Relaxed surfaces of Fe2Zn (C2/m)

Miller indices refer to the conventional cell with roughly a = 4.1 Å, b = 3.0 Å, c = 12.3 Å, beta = 91.2°. A slab's termination, or an adsorbate's site, needn't be the most stable one. Unless it was free, the lattice is the bulk crystal's, which may come from another functional.

A (001) slab (4 Fe and 2 Zn atoms, net moment 10.4 μB), relaxed in r2SCAN:
6
Lattice="2.516 0 0 0.7644 2.397 0 0 0 24.2461" pbc="T T F"
Zn 2.264 1.654 7.089
Fe 0.626 0.458 9.18
Fe 2.265 1.655 11.127
Fe 0.623 0.456 13.119
Fe 2.263 1.653 15.066
Zn 0.625 0.456 17.157
